Relaxed structures from a DFT study of La in place of Hf at the 180° domain wall on (010) in polar orthorhombic (Pca21) HfO2

They can include metastable forms and reference structures, such as a clean host or a free molecule. Learned potentials proposed many of the starting structures, and made any amorphous part.

The defect with the wall at one place (Hf55LaO112, charge -1), relaxed in r2SCAN+rVV10:
168
Lattice="5.0433 5.2312 0 -5.0433 5.2312 0 -0.0003 0.0004 35.0607" pbc="T T T"
O 1.18 1.243 0.235
O 1.18 6.474 0.235
O -1.342 6.598 0.235
O 3.701 6.598 0.235
Hf -0.04 2.793 1.15
Hf -2.562 5.048 1.15
Hf 2.482 5.048 1.15
Hf -0.04 8.024 1.15
O 1.837 3.276 2.103
O -0.685 4.564 2.103
O 4.358 4.564 2.103
O 1.837 8.507 2.103
O -0.676 1.946 2.876
O -3.198 5.894 2.876
O 1.846 5.894 2.876
O -0.676 7.177 2.876
Hf -0.023 0.172 3.833
Hf -0.023 5.403 3.833
Hf -2.545 7.668 3.833
Hf 2.498 7.668 3.833
O -1.285 3.846 4.772
O -3.807 3.994 4.771
O 1.236 3.994 4.772
O -1.285 9.077 4.772
O 1.23 1.38 5.195
O -1.291 6.459 5.195
O 3.752 6.46 5.195
O 1.231 6.611 5.195
Hf -0.029 2.785 6.153
Hf -2.551 5.054 6.152
Hf 2.493 5.055 6.153
Hf -0.029 8.015 6.152
O 1.815 3.293 7.113
O -0.708 4.546 7.113
O 4.337 4.547 7.111
O 1.815 8.523 7.111
O -0.714 1.927 7.845
O -3.239 5.912 7.843
O 1.806 5.913 7.844
O -0.716 7.157 7.843
Hf -0.038 0.166 8.834
Hf -0.038 5.398 8.836
Hf -2.561 7.669 8.835
Hf 2.483 7.672 8.835
O -1.293 3.839 9.771
O -3.813 4 9.763
O 1.229 4 9.767
O -1.294 9.069 9.762
O 1.215 1.379 10.185
O -1.308 6.452 10.179
O 3.736 6.458 10.18
O 1.215 6.613 10.181
Hf -0.041 2.781 11.157
Hf -2.565 5.053 11.161
Hf 2.487 5.053 11.158
Hf -0.04 8.018 11.156
O 1.806 3.287 12.098
O -0.723 4.539 12.114
O 4.346 4.562 12.083
O 1.806 8.515 12.099
O -0.725 1.924 12.842
O 1.78 5.913 12.837
O -0.747 7.14 12.82
O -3.257 5.894 12.854
Hf -0.06 5.411 13.831
Hf -2.599 7.66 13.834
Hf 2.471 7.673 13.84
Hf -0.071 0.153 13.858
O -1.34 9.072 14.642
O 1.194 3.982 14.749
O -1.32 3.861 14.776
O 1.208 9.204 14.778
O 1.196 1.356 15.226
O -1.319 6.493 15.187
O 3.7 6.481 15.165
O 1.199 6.615 15.181
Hf 2.421 5.05 16.143
Hf -0.065 8.024 16.143
Hf -0.047 2.81 16.166
Hf -2.534 5.057 16.168
O 4.236 4.543 16.861
O -0.633 4.644 17.065
O 1.788 3.302 17.157
O 1.717 8.632 17.217
O -0.817 2.088 17.822
O 1.857 5.922 17.897
O -2.935 5.972 17.884
O -0.597 7.289 17.964
La -0.012 0.071 18.794
Hf -0.026 5.414 18.87
Hf -2.521 7.688 18.914
Hf 2.483 7.679 18.915
O -1.251 3.888 19.819
O 1.239 4.009 19.848
O -3.709 3.878 20.002
O -1.342 8.968 20.031
O 1.326 1.433 20.348
O -1.244 6.436 20.277
O 1.227 6.555 20.282
O 3.697 6.586 20.392
Hf -0.013 2.793 21.218
Hf -2.506 5.058 21.247
Hf 2.508 5.057 21.247
Hf 0.015 7.975 21.272
O -0.668 4.561 22.214
O 4.395 4.571 22.222
O 1.824 3.319 22.256
O 1.858 8.521 22.287
O -0.637 1.965 23.02
O -3.172 5.892 23.005
O 1.848 5.9 23
O -0.679 7.172 23.008
Hf -0.006 0.179 23.919
Hf -0.014 5.403 23.931
Hf -2.55 7.669 23.926
Hf 2.522 7.661 23.944
O 1.209 3.869 24.889
O -1.307 3.979 24.881
O 3.732 3.975 24.87
O 1.214 9.095 24.892
O 1.246 1.375 25.34
O -1.277 6.469 25.338
O 3.771 6.462 25.346
O 1.241 6.596 25.336
Hf -0.063 2.792 26.233
Hf 2.461 5.047 26.23
Hf -2.587 5.052 26.23
Hf -0.065 8.024 26.226
O -1.942 3.279 27.207
O 3.102 3.279 27.207
O 0.581 4.56 27.213
O 0.577 9.794 27.212
O 0.557 1.95 27.985
O -1.966 5.891 27.985
O 3.077 5.891 27.985
O 0.556 7.182 27.981
Hf -0.097 0.174 28.914
Hf -0.097 5.406 28.913
Hf -2.618 7.668 28.914
Hf 2.424 7.667 28.912
O 1.171 3.852 29.874
O -1.351 3.989 29.872
O 3.692 3.989 29.873
O 1.171 9.083 29.873
O 1.161 1.236 30.306
O 1.161 6.467 30.305
O -1.361 6.607 30.307
O 3.682 6.607 30.306
Hf -0.099 2.789 31.229
Hf -2.62 5.053 31.229
Hf 2.422 5.053 31.229
Hf -0.099 8.02 31.229
O -1.971 3.28 32.194
O 3.073 3.281 32.194
O 0.551 4.562 32.194
O 0.551 9.793 32.194
O 0.553 1.952 32.97
O -1.968 5.89 32.97
O 3.075 5.89 32.97
O 0.554 7.183 32.97
Hf -0.089 0.178 33.913
Hf -0.089 5.409 33.913
Hf -2.611 7.664 33.913
Hf 2.432 7.664 33.913
O -1.31 3.86 34.837
O -3.832 3.982 34.837
O 1.211 3.982 34.837
O -1.311 9.091 34.837
